Relaxed structures: amorphous SiO2/HfO2 with an oxide layer of 75% Ta and 25% C

Each slab has the added oxide between SiO2 below and HfO2 above. Learned potentials melted, quenched and relaxed it. DFT then relaxed only its middle, for up to 12 steps.

A slab (C2Hf24O115Si24Ta6), relaxed in r2SCAN:
171
Lattice="10.5 0 0 0 10.5 0 0 0 30" pbc="T T F"
O 8.882 0.385 5.058
O 0.942 1.291 5.151
O 3.593 0.827 5.285
O 0.524 9.231 5.28
O 6.196 0.616 5.37
O 0.556 6.672 5.512
Si 10.387 0.167 5.638
O 2.601 3.229 5.793
Si 7.65 1.052 5.904
Si 2.325 1.642 5.894
O 7.774 2.646 5.851
O 9.667 4.363 6.009
O 2.803 8.039 6.017
Si 1.197 8.036 6.133
O 5.389 7.23 6.2
Si 4.857 0.524 6.268
O 7.023 5.058 6.274
Si 8.195 3.984 6.63
O 4.294 5.002 6.605
Si 0.125 5.529 6.579
Si 5.708 5.776 6.862
Si 4.173 8.086 6.877
Si 2.924 4.26 7.008
O 4.696 9.592 6.97
O 10.269 0.291 7.248
O 1.544 5.079 7.239
O 7.701 0.554 7.456
O 2.305 1.253 7.497
O 4.858 1.587 7.526
O 9.619 6.216 7.672
O 0.794 8.129 7.73
O 8.339 3.732 8.227
O 8.791 8.791 8.152
Si 8.999 10.402 8.158
Si 3.509 1.893 8.404
O 3.242 3.494 8.413
O 5.988 5.991 8.449
O 3.883 7.493 8.371
Si 9.894 7.629 8.409
Si 5 6.911 9.427
O 9.243 0.453 9.629
Si 8.503 3.709 9.826
O 3.688 1.447 9.921
O 9.989 7.246 9.965
O 5.829 8.166 10.061
O 10.042 3.363 10.256
O 7.627 2.427 10.389
O 8.205 5.205 10.414
O 2.479 9.072 10.542
O 4.254 6.075 10.637
Si 8.32 1.006 10.842
Si 8.975 6.519 11.008
O 1.532 1.969 11.221
O 7.284 10.284 11.159
Si 3.135 2.114 11.282
Si 6.743 8.729 11.295
O 3.614 3.65 11.534
O 7.951 7.67 11.461
Si 0.079 2.568 11.579
C 2.458 8.883 11.687
Si 3.51 5.239 11.822
O 9.461 1.424 11.959
O 1.947 5.621 12.018
O 9.865 6.105 12.277
O 3.823 1.208 12.439
O 5.875 8.647 12.647
O 0.263 3.658 12.764
Si 0.586 5.24 12.846
O 2.438 8.693 12.838
O 7.2 3.599 13.143
O 4.239 5.601 13.281
O 1.745 1.444 13.955
Ta 3.757 1.19 14.319
O 0.711 5.616 14.407
O 7.731 9.908 14.432
C 3.921 6.112 14.497
O 4.956 2.557 14.644
Hf 6.025 8.648 14.562
O 4.685 10.18 14.734
Ta 6.778 3.291 14.785
O 4.558 7.159 14.827
O 7.472 7.196 15.002
O 3.089 5.527 15.229
Si 1.222 0.839 15.335
O 1.205 9.725 15.325
O 8.568 4.095 15.573
O 6.25 4.874 15.731
O 7.717 1.8 15.796
O 10.227 1.227 15.957
O 2.664 1.128 16.117
Ta 8.273 10.334 16.112
Ta 7.805 5.926 16.238
Ta 0.999 5.707 16.277
O 0.404 3.751 16.543
O 9.7 6.145 16.575
O 1.359 7.522 16.68
Si 0.805 9.02 16.727
O 9.661 9.141 16.652
O 6.774 9.305 16.682
Ta 9.372 2.822 16.859
O 4.659 2.292 17.398
O 4.195 9.345 17.588
O 4.443 5.609 17.727
O 7.244 6.748 17.894
O 8.04 0.789 17.988
O 7.945 3.713 18.016
O 1.83 5.231 18.031
O 1.503 9.78 18.013
Hf 3.453 0.596 18.051
Hf 3.581 3.919 18.192
O 2.202 2.307 18.37
Hf 6.382 2.241 18.483
Hf 5.869 9.163 18.539
O 9.932 2.396 18.852
O 5.42 0.551 19.087
Hf 5.762 5.879 19.102
O 9.847 5.735 19.239
O 5.419 3.805 19.305
O 9.801 9.146 19.29
O 5.297 7.668 19.682
Hf 8.882 0.398 19.863
Hf 8.96 4.021 19.915
Hf 8.931 7.428 19.93
O 2.845 0.379 20.038
Hf 1.384 5.769 20.033
O 2.637 7.502 20.032
Hf 1.34 2.255 20.121
O 2.903 4.1 20.107
Hf 1.316 9.193 20.074
O 7.425 9.278 20.114
O 7.524 2.189 20.243
O 7.511 5.657 20.292
O 0.296 0.558 20.556
O 0.366 3.962 20.674
O 0.285 7.446 20.732
O 4.913 5.704 21.252
O 4.858 2.227 21.464
O 4.835 9.285 21.525
Hf 3.838 7.522 21.78
O 8.326 0.433 21.869
O 8.331 3.939 21.879
O 8.303 7.51 21.86
Hf 3.885 0.495 21.958
O 2.391 2.247 21.953
Hf 3.91 3.978 21.964
O 2.408 5.732 21.965
O 2.337 9.245 21.954
Hf 6.815 2.235 22.249
Hf 6.815 5.739 22.248
Hf 6.815 9.236 22.252
O 5.925 0.486 22.874
O 10.4 2.226 22.905
O 5.927 3.986 22.867
O 10.399 5.732 22.908
O 5.925 7.486 22.875
O 10.399 9.23 22.917
Hf 9.337 0.484 23.621
Hf 9.339 3.984 23.608
Hf 9.337 7.484 23.617
O 2.978 0.482 23.794
Hf 1.651 2.231 23.841
O 2.979 3.986 23.793
Hf 1.652 5.733 23.843
O 2.982 7.484 23.805
Hf 1.652 9.23 23.847
O 8.123 2.234 23.968
O 8.121 5.728 23.964
O 8.12 9.23 23.974
O 0.612 0.484 24.69
O 0.612 3.979 24.681
O 0.611 7.478 24.689

A slab (C2Hf24O115Si24Ta6), relaxed in r2SCAN:
171
Lattice="10.5 0 0 0 10.5 0 0 0 30" pbc="T T F"
O 8.595 2.858 5.248
O 0.786 3.398 5.424
O 10.207 0.818 5.512
O 5.875 2.416 5.569
O 2.65 5.409 5.586
O 3.262 2.797 5.723
O 3.583 8.041 5.796
O 1.741 9.798 5.788
Si 10.053 2.413 5.85
O 4.184 0.282 6.008
Si 7.246 3.088 6.149
Si 2.167 3.931 6.127
O 9.866 8.601 6.206
Si 4.482 1.883 6.253
Si 0.245 10.005 6.322
O 7.181 4.684 6.432
O 5.073 6.066 6.36
Si 3.532 6.531 6.4
O 7.477 7.368 6.398
Si 3.209 9.513 6.384
Si 6.567 6.095 6.935
Si 8.673 8.107 7.23
O 10.048 2.59 7.46
O 7.49 2.323 7.558
O 4.572 2.184 7.842
O 2.063 4.099 7.762
O 2.935 6.519 7.921
O 0.291 10.341 7.912
O 3.147 9.309 7.986
O 8.343 9.506 8.025
Si 8.811 2.454 8.48
O 8.938 7.068 8.499
O 6.499 6.269 8.556
Si 2.335 5.307 8.832
O 5.507 10.29 8.757
Si 9.527 10.202 8.922
Si 4.966 1.315 9.134
Si 4.049 9.678 9.269
O 9.002 1.152 9.409
O 8.771 3.764 9.386
Si 7.667 6.824 9.546
O 0.975 5.719 9.637
O 3.619 0.668 9.865
O 3.39 4.912 10.024
O 5.916 2.173 10.099
O 10.023 9.35 10.163
O 7.33 8.235 10.267
O 4.124 8.484 10.338
O 7.804 5.706 10.728
Si 8.522 4.247 10.894
Si 0.556 5.788 11.214
O 7.161 0.282 11.427
Si 6.638 1.823 11.519
O 9.947 4.637 11.585
Si 3.391 5.13 11.65
O 0.038 7.255 11.62
Si 7.271 9.162 11.616
O 7.738 3.05 11.695
Si 10.194 8.838 11.676
Si 4.413 8.105 11.914
O 4.277 6.467 12.035
O 1.864 5.462 12.105
O 5.919 8.595 12.335
O 0.88 9.727 12.319
O 3.776 3.73 12.379
O 8.714 8.959 12.37
O 2.955 1.085 12.62
O 5.542 1.866 12.698
O 3.329 8.929 12.779
Si 4.01 2.255 13.079
Si 2.285 10.149 13.071
O 0.108 2.192 13.418
C 0.402 3.18 13.938
O 6.506 5.004 14.089
C 7.065 6.008 14.149
O 7.662 7.018 14.185
O 0.693 4.183 14.46
O 1.884 10.297 14.62
O 3.892 2.363 14.689
O 1.434 7.739 15.141
O 7.84 10.178 15.183
O 5.373 8.368 15.356
O 3.233 4.964 15.549
Ta 1.68 6.086 15.919
Ta 6.998 8.59 15.914
Ta 0.811 9.51 16.01
O 10.235 0.624 16.224
Ta 3.717 3.298 16.346
O 10.373 5.767 16.446
O 9.69 8.52 16.532
Ta 8.449 0.58 16.844
O 7.528 6.983 16.92
O 7.796 2.28 17.084
O 2.239 2.823 17.28
O 5.213 3.093 17.36
O 6.948 9.751 17.436
O 2.26 6.538 17.51
O 1.795 9.608 17.482
Ta 9.346 6.845 17.65
O 8.672 5.368 18.722
O 8.742 0.385 18.751
Hf 6.832 2.847 18.848
O 0.166 7.423 18.959
O 3.248 1.11 19.16
O 3.208 4.576 19.16
O 8.315 8.035 19.158
O 6.075 1.059 19.285
O 0.701 1.161 19.284
O 0.673 4.525 19.273
O 6.049 4.673 19.265
O 5.761 8.053 19.336
Hf 1.957 2.847 19.441
O 2.774 8.122 19.489
Hf 2.023 10.028 19.521
Hf 1.954 6.22 19.569
Hf 7.008 6.413 19.635
Hf 7.07 9.727 19.564
O 8.552 2.847 20.085
Hf 9.708 1.079 20.592
Hf 9.713 4.56 20.631
Hf 4.547 1.14 20.745
Hf 4.511 4.538 20.743
Hf 9.686 8.025 20.764
Hf 4.328 8.105 20.804
O 3.27 2.834 21.001
O 8.492 6.286 21.049
O 0.564 9.702 21.001
O 8.53 9.828 21.001
O 5.821 2.853 21.105
O 3.338 6.262 21.051
O 3.344 9.945 21.065
O 0.438 2.831 21.179
O 0.571 6.338 21.189
O 5.796 6.317 21.236
O 5.812 9.833 21.196
O 4.659 1.069 22.847
O 9.909 1.074 22.841
O 4.655 4.572 22.845
O 9.904 4.574 22.842
O 4.658 8.072 22.847
O 9.907 8.066 22.844
O 1.935 1.067 23.043
O 7.187 1.069 23.034
O 1.933 4.569 23.047
O 7.182 4.569 23.035
O 1.935 8.062 23.046
O 7.184 8.069 23.035
Hf 0.82 2.818 23.328
Hf 6.069 2.818 23.326
Hf 0.818 6.315 23.334
Hf 6.068 6.318 23.324
Hf 0.822 9.816 23.328
Hf 6.068 9.819 23.329
Hf 3.406 1.066 24.432
Hf 8.656 1.069 24.424
Hf 3.407 4.566 24.433
Hf 8.653 4.568 24.426
Hf 3.406 8.065 24.434
Hf 8.653 8.067 24.427
O 4.699 2.817 24.798
O 9.947 2.82 24.797
O 4.702 6.318 24.801
O 9.948 6.317 24.806
O 4.7 9.82 24.804
O 9.948 9.821 24.795
O 2.257 2.817 24.859
O 7.506 2.818 24.852
O 2.259 6.316 24.865
O 7.506 6.319 24.85
O 2.257 9.814 24.857
O 7.507 9.819 24.852

A slab (C2Hf24O115Si24Ta6), relaxed in r2SCAN:
171
Lattice="10.5 0 0 0 10.5 0 0 0 30" pbc="T T F"
O 2.804 2.815 5.311
O 8.186 3.61 5.293
O 4.209 0.537 5.522
O 5.684 2.677 5.459
O 9.304 6.249 5.549
O 0.268 4.088 5.632
O 7.726 0.898 5.676
O 0.856 7.983 5.734
Si 4.201 2.12 5.884
Si 7.235 2.443 5.967
Si 9.264 4.665 5.966
O 3.549 8.567 6.042
O 8.827 8.846 5.975
O 6.186 9.282 5.955
Si 1.425 3.113 6.203
Si 9.853 7.605 6.285
Si 4.667 9.713 6.343
Si 7.643 9.903 6.368
O 0.707 1.694 6.597
Si 2.077 8.446 6.718
O 1.689 9.894 7.322
O 4.124 2.274 7.49
O 8.797 4.752 7.52
O 7.365 2.613 7.589
O 1.978 3.761 7.588
Si 0.971 0.713 7.88
O 10.065 7.369 7.912
O 4.688 10.034 7.931
O 2.145 7.383 7.95
O 7.71 10.076 7.979
Si 2.926 2.761 8.457
Si 7.881 3.848 8.507
O 10.11 0.345 8.642
O 1.993 1.491 8.887
Si 0.854 7.152 8.915
O 6.567 4.575 9.099
Si 8.703 10.304 9.238
Si 4.825 10.123 9.516
O 3.556 3.606 9.627
O 0.951 5.734 9.699
O 8.835 3.473 9.761
O 4.931 1.162 10.049
O 8.636 8.863 9.998
O 6.868 6.909 10.094
O 0.749 8.282 10.085
O 6.088 9.359 10.131
O 3.551 9.433 10.27
O 8.204 0.826 10.393
Si 6.43 5.425 10.477
Si 7.229 8.36 10.64
O 4.892 5.407 10.979
Si 3.822 4.191 11.085
Si 8.821 3.895 11.338
Si 1.058 5.389 11.301
Si 4.932 1.527 11.646
O 7.496 4.827 11.555
O 2.376 4.543 11.685
O 10.196 4.64 11.724
Si 0.759 8.236 11.708
Si 3.313 9.622 11.854
Si 7.972 1.159 11.972
O 4.535 3.048 11.966
O 1.277 6.763 12.116
O 1.77 9.383 12.233
O 3.803 0.588 12.317
O 6.385 1.263 12.26
O 8.68 2.58 12.253
O 7.316 8.363 12.256
O 9.891 8.424 12.478
O 4.139 8.583 12.815
O 8.529 0.062 13.007
Si 8.54 8.95 13.158
O 0.549 1.361 13.934
O 4.885 5.706 14.012
C 5.138 4.772 14.654
O 8.459 8.434 14.68
Ta 3.688 8.619 14.659
C 0.478 1.914 14.986
O 0.254 3.157 15.24
O 9.201 5.621 15.237
O 2.451 7.36 15.16
O 3.061 10.324 15.172
O 5.384 3.835 15.286
O 5.075 8.26 15.718
O 0.696 1.157 16.176
Ta 8.633 7.374 16.269
O 6.862 6.743 16.405
Ta 9.914 4.485 16.5
O 0.131 7.777 16.586
Ta 2.293 0.43 16.827
O 1.149 5.263 16.793
Ta 1.756 7.05 16.992
O 3.37 1.891 17.132
O 9.002 2.973 17.268
O 3.846 6.321 17.447
O 2.61 9.036 17.459
Ta 5.466 7.402 17.569
O 8.353 8.728 17.587
O 9.021 5.821 17.67
O 5.333 9.168 18.126
O 2.184 0.551 18.867
O 1.72 6.975 18.936
O 6.681 6.746 18.979
O 10.122 0.501 19.119
Hf 3.39 2.361 19.142
O 2.197 4.012 19.13
Hf 8.993 2.337 19.156
O 10.126 4.102 19.324
O 4.712 3.94 19.394
Hf 3.642 9.445 19.364
Hf 8.778 9.435 19.418
O 4.626 0.735 19.601
O 7.627 0.841 19.601
Hf 3.376 5.634 19.559
O 4.324 7.484 19.574
O 9.608 7.531 19.629
O 7.614 3.745 19.692
Hf 8.667 5.645 19.689
O 7.245 9.037 20.65
O 2.001 9.16 20.619
Hf 0.908 0.476 20.701
O 2.128 2.171 20.816
Hf 0.948 3.958 20.825
Hf 6.003 7.437 20.828
Hf 0.775 7.462 20.763
Hf 6.143 0.391 20.879
Hf 6.078 4.114 20.898
O 10.067 2.219 21.142
O 1.993 5.75 21.055
O 4.709 5.691 21.236
O 7.235 5.835 21.192
O 4.819 9.281 21.237
O 10.064 9.386 21.218
O 10.028 5.673 21.27
O 5.565 2.253 21.4
O 3.086 0.497 22.879
O 8.337 0.49 22.88
O 3.083 3.986 22.876
O 8.333 3.994 22.879
O 3.088 7.492 22.875
O 8.336 7.49 22.88
O 0.363 0.49 23.077
O 5.616 0.491 23.07
O 0.361 3.991 23.075
O 5.611 3.989 23.073
O 0.364 7.49 23.069
O 5.614 7.492 23.076
Hf 4.497 2.239 23.363
Hf 9.749 2.24 23.363
Hf 4.5 5.74 23.359
Hf 9.747 5.741 23.363
Hf 4.502 9.242 23.361
Hf 9.75 9.239 23.363
Hf 1.835 0.49 24.465
Hf 7.085 0.49 24.463
Hf 1.835 3.989 24.462
Hf 7.082 3.989 24.463
Hf 1.836 7.489 24.458
Hf 7.086 7.49 24.466
O 3.128 2.242 24.839
O 8.377 2.243 24.834
O 3.13 5.739 24.829
O 8.379 5.742 24.838
O 3.13 9.242 24.831
O 8.38 9.24 24.836
O 0.687 2.241 24.89
O 5.936 2.24 24.889
O 0.689 5.743 24.888
O 5.937 5.74 24.888
O 0.689 9.238 24.889
O 5.938 9.244 24.891

A slab (C2Hf24O115Si24Ta6), relaxed in r2SCAN:
171
Lattice="10.5 0 0 0 10.5 0 0 0 30" pbc="T T F"
O 7.322 1.73 5.346
O 6.641 9.567 5.426
O 9.236 10.458 5.455
O 7.495 7.1 5.612
O 0.609 8.67 5.571
O 7.77 4.581 5.664
O 1.306 0.767 5.815
Si 7.697 0.242 5.899
O 10.034 6.24 5.878
O 4.83 7.526 6.014
O 2.22 6.694 6.072
Si 0.179 10.134 6.109
Si 6.352 8.117 6.158
O 3.028 2.708 6.285
Si 7.357 3.101 6.253
Si 8.454 5.959 6.254
O 4.219 4.967 6.374
Si 0.727 7.261 6.372
Si 3.73 6.478 6.638
O 5.844 3.1 6.87
Si 1.938 1.7 6.987
Si 4.263 3.494 7.041
O 8.655 2.882 7.181
O 7.672 0.173 7.533
O 6.643 8.289 7.741
O 0.143 10.117 7.74
O 0.671 2.4 7.788
O 8.443 6.073 7.887
O 0.541 7.594 7.972
O 2.887 0.908 8.073
O 3.634 6.554 8.236
Si 9.725 2.888 8.369
Si 7.491 9.409 8.541
O 3.903 3.24 8.633
Si 0.024 8.908 8.82
O 10.012 4.357 9.003
O 8.905 8.759 9.001
Si 3.517 1.786 9.298
Si 8.745 5.342 9.276
O 9.235 1.949 9.621
O 7.37 4.523 9.64
O 4.729 0.876 9.819
Si 3.475 6.841 9.781
O 6.866 10.019 9.898
O 3.181 8.39 10.222
O 2.197 5.95 10.264
O 0.652 9.023 10.261
O 2.503 2.083 10.478
O 4.793 6.337 10.594
Si 6.067 0.692 10.672
O 6.704 2.21 10.68
O 9.127 6.046 10.71
Si 7.048 3.716 10.998
Si 9.478 1.919 11.229
Si 1.954 8.832 11.22
O 0.483 1.887 11.592
O 8.726 3.587 11.675
Si 2.113 1.422 11.948
Si 1.949 5.946 11.867
O 2.095 10.252 11.932
O 5.986 4.465 11.953
Si 9.518 5.154 12.027
O 8.634 0.848 12.065
Si 4.869 5.691 12.084
O 6.021 0.248 12.219
O 0.619 5.063 12.205
O 1.731 7.543 12.232
O 3.774 1.567 12.471
O 3.32 5.303 12.502
O 5.386 6.735 13.17
O 8.815 5.632 13.364
O 1.637 1.957 13.54
Ta 7.92 10.252 13.558
O 7.174 8.495 13.703
Ta 4.736 0.701 13.802
O 4.638 9.271 13.89
Si 5.644 8.028 14.119
O 6.723 0.596 14.586
O 9.378 10.107 14.649
O 2.892 0.499 14.692
C 2.037 1.449 14.656
O 4.891 2.179 14.995
Ta 8.92 5.915 15.301
O 9.832 7.44 15.629
O 1.506 1.905 15.692
O 5.409 7.606 15.654
O 9.709 4.383 15.998
O 7.251 5.955 16.025
O 3.292 6.159 16.537
Hf 9.961 9.471 16.557
O 5.187 4.378 16.689
Ta 5.136 2.464 16.89
O 1.672 4.695 16.935
O 9.684 1.293 17.021
Hf 0.373 2.997 17.012
Ta 5.368 6.234 16.982
O 1.314 8.873 16.96
O 3.674 1.327 17.238
C 2.271 5.76 17.236
O 6.769 1.749 17.339
O 8.27 8.755 17.267
O 1.853 6.503 18.219
Hf 2.647 8.55 18.382
O 6.56 5.926 18.51
O 4.497 7.256 18.455
O 1.646 2.58 18.582
Hf 8.437 1.396 18.675
O 9.678 3.383 18.691
O 4.516 2.928 18.824
O 9.79 10.011 18.779
O 4.22 10.053 18.945
O 1.861 10.423 18.869
O 9.338 6.603 19.049
Ta 3.177 1.335 19.16
Hf 8.391 8.521 19.215
Hf 8.216 4.842 19.392
O 7.291 10.449 19.53
O 7.339 2.93 19.565
O 1.559 8.246 20.062
Hf 0.466 6.517 20.344
Hf 5.396 6.588 20.301
O 6.752 8.125 20.297
Hf 0.598 3.124 20.359
O 1.509 4.872 20.402
Hf 5.552 9.863 20.405
Hf 0.528 10.195 20.39
Hf 5.588 3.353 20.477
O 9.677 1.385 20.622
O 4.578 1.351 20.77
O 1.868 1.475 20.765
O 4.319 4.899 20.83
O 6.827 5.051 20.791
O 9.549 4.803 20.899
O 4.316 8.287 20.918
O 9.655 8.49 20.887
O 0.26 3.117 22.511
O 5.508 3.122 22.504
O 0.262 6.622 22.509
O 5.51 6.618 22.502
O 0.261 10.119 22.514
O 5.511 10.119 22.503
O 2.979 3.119 22.695
O 8.234 3.121 22.703
O 2.984 6.62 22.703
O 8.232 6.623 22.698
O 2.983 10.122 22.696
O 8.236 10.12 22.704
Hf 4.099 1.371 22.983
Hf 9.351 1.371 22.995
Hf 4.096 4.869 22.985
Hf 9.347 4.873 22.989
Hf 4.099 8.372 22.983
Hf 9.351 8.37 22.994
Hf 1.513 3.118 24.093
Hf 6.76 3.119 24.09
Hf 1.513 6.62 24.094
Hf 6.76 6.619 24.088
Hf 1.518 10.119 24.095
Hf 6.763 10.118 24.09
O 0.218 1.371 24.471
O 2.662 1.37 24.512
O 5.467 1.372 24.457
O 7.908 1.37 24.516
O 0.215 4.874 24.462
O 2.657 4.866 24.514
O 5.463 4.87 24.46
O 7.905 4.872 24.513
O 0.221 8.369 24.469
O 2.663 8.373 24.513
O 5.467 8.371 24.458
O 7.909 8.368 24.517

A slab (C2Hf24O115Si24Ta6), relaxed in r2SCAN:
171
Lattice="10.5 0 0 0 10.5 0 0 0 30" pbc="T T F"
O 9.89 1.242 5.314
O 2.17 0.05 5.355
O 4.675 0.869 5.38
O 7.197 1.579 5.557
O 4.207 8.718 5.717
O 5.341 3.475 5.835
Si 0.76 0.581 6.008
Si 3.661 10.243 5.985
Si 5.706 1.906 6.1
O 4.379 6.017 6.094
O 2.787 3.875 6.197
Si 8.631 1.666 6.308
Si 4.265 4.461 6.549
Si 4.683 7.5 6.707
O 0.191 9.733 6.714
O 1.183 1.843 6.933
O 8.65 3.185 6.897
O 0.354 4.46 6.865
O 6.298 7.531 6.969
Si 1.56 3.396 7.144
O 8.454 5.859 7.272
Si 9.352 4.511 7.5
O 8.646 0.603 7.55
O 3.704 10.429 7.61
O 5.608 1.663 7.717
Si 7.62 7.162 7.856
O 8.622 8.437 7.853
Si 9.533 9.768 7.857
O 3.813 7.754 8.063
O 4.452 4.374 8.174
Si 4.726 0.668 8.64
O 2.054 3.38 8.69
O 2.469 5.84 9.016
O 9.582 4.357 9.097
Si 3.185 4.408 9.196
O 10.208 10.053 9.262
O 7.149 6.829 9.361
Si 3.292 7.145 9.478
O 5.672 10.124 9.466
O 3.777 1.381 9.742
O 4.618 6.636 10.243
Si 10.26 4.837 10.501
O 0.334 6.348 10.516
O 2.333 7.94 10.54
Si 6.166 6.798 10.65
O 3.452 4.146 10.765
Si 0.04 10.301 10.804
O 1.598 0.263 10.887
Si 3.118 0.746 11.09
O 0.866 3.771 11.08
Si 5.752 9.821 11.082
O 7.571 2.792 11.43
Si 0.954 7.553 11.408
O 6.213 8.283 11.351
O 9.457 0.823 11.465
O 6.568 5.468 11.504
O 10.469 8.841 11.475
O 9.097 4.915 11.574
O 4.227 10.176 11.63
O 6.852 0.28 11.761
Si 2.31 3.565 11.762
Si 7.675 4.336 11.982
Si 8.024 1.354 12.067
O 2.88 2.026 12.085
O 1.055 7.192 12.988
O 2.37 4.021 13.303
O 7.681 4.286 13.571
O 8.172 1.514 13.671
O 5.18 3.387 13.828
O 4.833 6.307 13.881
Ta 3.536 2.792 14.285
O 3.577 0.925 14.503
Hf 6.282 4.999 14.686
O 2.797 6.289 14.755
C 4.029 6.249 14.888
Ta 1.005 7.149 14.938
O 2.205 8.842 14.964
O 10.07 0.69 15.133
O 0.258 5.374 15.06
Si 8.68 1.641 15.186
O 7.565 6.4 15.28
O 9.369 3.067 15.591
O 9.87 7.838 15.653
O 1.593 1.138 15.923
Ta 3.068 10.156 15.905
O 3.467 3.482 15.971
O 4.582 6.005 16.046
C 0.364 0.908 16.175
O 7.539 1.1 16.209
Si 10.171 4.374 16.195
O 4.859 9.986 16.306
O 6.262 4.069 16.468
O 7.227 8.652 16.465
Ta 8.367 7.151 16.74
O 1.57 7.27 16.917
O 8.954 5.122 17.011
O 10.421 0.91 17.309
O 0.835 4.188 17.272
Ta 6.701 10.191 17.331
Hf 4.442 4.426 17.486
O 2.23 9.781 17.689
Hf 7.51 4.128 18.14
O 6.997 6.431 18.077
O 9.777 7.177 18.433
O 3.147 3.317 18.608
Ta 1.208 8.02 18.558
O 8.009 9.914 18.579
O 8.435 2.597 18.679
O 5.651 3.442 18.821
O 5.418 9.977 18.764
O 4.381 5.989 18.91
O 0.07 9.527 19.021
Hf 1.198 0.682 19.083
Hf 1.388 4.199 19.203
O 0.478 2.489 19.291
O 1.438 6.268 19.514
O 2.711 8.358 19.887
O 2.961 0.931 19.951
O 7.915 5.018 19.995
Hf 6.366 6.416 20.003
Hf 4.274 9.913 20.321
Hf 4.294 2.933 20.361
Hf 9.538 6.357 20.373
Hf 8.944 9.596 20.404
Hf 9.251 2.379 20.468
O 7.891 7.707 20.498
Hf 3.334 6.392 20.567
O 8.089 0.86 20.783
O 2.762 4.421 20.771
O 10.403 4.488 20.785
O 0.082 0.759 20.864
O 5.089 7.843 20.867
O 5.212 1.142 20.953
O 5.34 4.747 20.978
O 10.467 8.023 20.974
O 9.3 9.763 22.549
O 4.058 2.759 22.555
O 9.309 2.753 22.55
O 4.051 6.268 22.558
O 9.303 6.263 22.551
O 4.049 9.766 22.555
O 1.337 2.76 22.743
O 6.586 2.761 22.743
O 1.329 6.262 22.75
O 1.327 9.764 22.75
O 6.578 6.263 22.752
O 6.577 9.762 22.751
Hf 0.215 1.012 23.035
Hf 5.465 1.013 23.038
Hf 0.22 4.508 23.034
Hf 5.469 4.51 23.039
Hf 0.214 8.013 23.036
Hf 5.462 8.014 23.044
Hf 2.802 2.76 24.137
Hf 8.053 2.758 24.134
Hf 2.8 6.263 24.14
Hf 8.053 6.261 24.136
Hf 2.798 9.764 24.14
Hf 8.05 9.761 24.136
O 4.093 1.013 24.512
O 9.343 1.007 24.509
O 4.097 4.511 24.508
O 9.348 4.507 24.502
O 4.092 8.018 24.516
O 9.344 8.013 24.506
O 1.651 1.016 24.564
O 6.903 1.014 24.564
O 1.656 4.51 24.563
O 6.909 4.509 24.564
O 1.651 8.013 24.563
O 6.904 8.012 24.566
